Relaxed structures from a DFT study of the aqueous cleavage of the Sn-O bond of Sn(OH)3-OSn(OH)3 (a cluster model of SnO2) by F⁻; 3 further explicit waters

They can include metastable forms and fragments. Learned potentials proposed many of the starting structures.

The reactants' complex (1 F, 12 H, 10 O and 2 Sn atoms, charge -1, singlet), relaxed in B3LYP-D4 in a continuum of water:
25
pbc="F F F"
O -1.968 3.094 -2.082
Sn -1.238 1.37 -1.27
O -0.962 2.12 0.602
O -2.952 0.408 -1.672
O -0.681 -0.49 -0.36
Sn 1.112 -1.139 0.537
O 0.989 0.793 1.626
O 2.696 -1.4 1.778
O 2.101 -0.289 -1.033
F -2.405 -1.693 1.168
O 0.973 -3.02 -0.214
O -0.228 -1.778 2.125
O 0.396 1.317 -2.409
H -1.252 3.724 -2.258
H 0.255 1.409 1.276
H -3.567 1.007 -2.125
H 1.818 1.298 1.609
H 3.166 -2.215 1.539
H 2.935 0.118 -0.748
H 1.452 -3.081 -1.055
H -1.255 -1.801 1.769
H -0.007 -2.661 2.463
H -0.993 3.09 0.616
H 1.076 0.739 -1.976
H -1.461 -0.92 0.094

The products' complex (1 F, 12 H, 10 O and 2 Sn atoms, charge -1, singlet), relaxed in B3LYP-D4 in a continuum of water:
25
pbc="F F F"
O 1.566 1.035 -3.868
Sn 1.408 1.033 -1.877
O -0.222 -0.453 -2.193
O 2.121 -0.478 -0.732
O 0.156 2.226 -0.905
Sn -1.313 -0.87 1.622
O -1.638 0.865 0.566
O -0.962 -1.78 -0.191
O -3.255 -1.512 1.639
F -0.646 -2.571 2.532
O 0.9 -0.386 1.598
O -1.338 0.136 3.397
O 3.05 2.221 -1.801
H 0.935 0.417 -4.269
H -0.521 -0.996 -1.353
H 3.069 -0.35 -0.56
H -2.105 1.513 1.116
H -0.436 -2.589 -0.094
H -3.691 -1.229 2.457
H 1.366 -0.445 0.705
H 1.086 0.504 1.94
H -1.186 -0.477 4.133
H -1.027 -0.074 -2.582
H 3.189 2.562 -0.904
H -0.508 1.698 -0.378

An intermediate (1 F, 12 H, 10 O and 2 Sn atoms, charge -1, singlet), relaxed in B3LYP-D4 in a continuum of water:
25
pbc="F F F"
O 3.568 -0.201 0.538
Sn 2.178 -0.605 -0.849
O 1.149 0.962 -1.63
O 3.596 -0.71 -2.311
O 0.822 -0.391 0.814
Sn -1.304 -0.507 0.946
O -1.242 1.203 2.074
O -1.288 -1.692 2.596
O -1.194 -2.064 -0.367
F -3.324 -0.405 0.786
O -1.325 0.845 -0.812
O -2.015 3.15 0.409
O 1.381 -2.393 -1.215
H 4.445 -0.157 0.125
H 1.387 1.125 -2.557
H 3.229 -1.103 -3.118
H -1.702 1.067 2.918
H -1.418 -2.62 2.346
H -1.743 -1.904 -1.151
H -0.402 0.95 -1.209
H -1.628 1.754 -0.544
H -2.971 3.304 0.449
H -1.811 2.555 1.181
H 1.174 0.214 1.487
H 0.438 -2.376 -0.906

An intermediate (1 F, 12 H, 10 O and 2 Sn atoms, charge -1, singlet), relaxed in B3LYP-D4 in a continuum of water:
25
pbc="F F F"
O -0.012 -2.299 0.758
Sn -1.257 -1.045 1.641
O -3.059 -0.738 0.821
O -1.775 -2.333 3.109
O -0.706 0.382 -0.254
Sn 1.593 1.064 -0.652
O 1.94 -0.949 -0.533
O 1.723 1.191 1.39
O 0.79 2.928 -0.732
F 3.516 1.595 -0.973
O -1.108 -0.59 -2.616
O 1.161 0.804 -2.648
O -0.551 0.492 2.675
H 0.698 -1.813 0.254
H -3.726 -1.254 1.304
H -2.453 -1.954 3.69
H 2.061 -1.323 -1.42
H 2.346 0.53 1.73
H 0.927 3.387 0.112
H -0.932 -1.543 -2.66
H -1.237 1.196 -0.184
H -0.239 -0.145 -2.826
H -0.996 -0.061 -1.127
H 0.276 0.82 2.224
H 1.018 1.659 -3.083
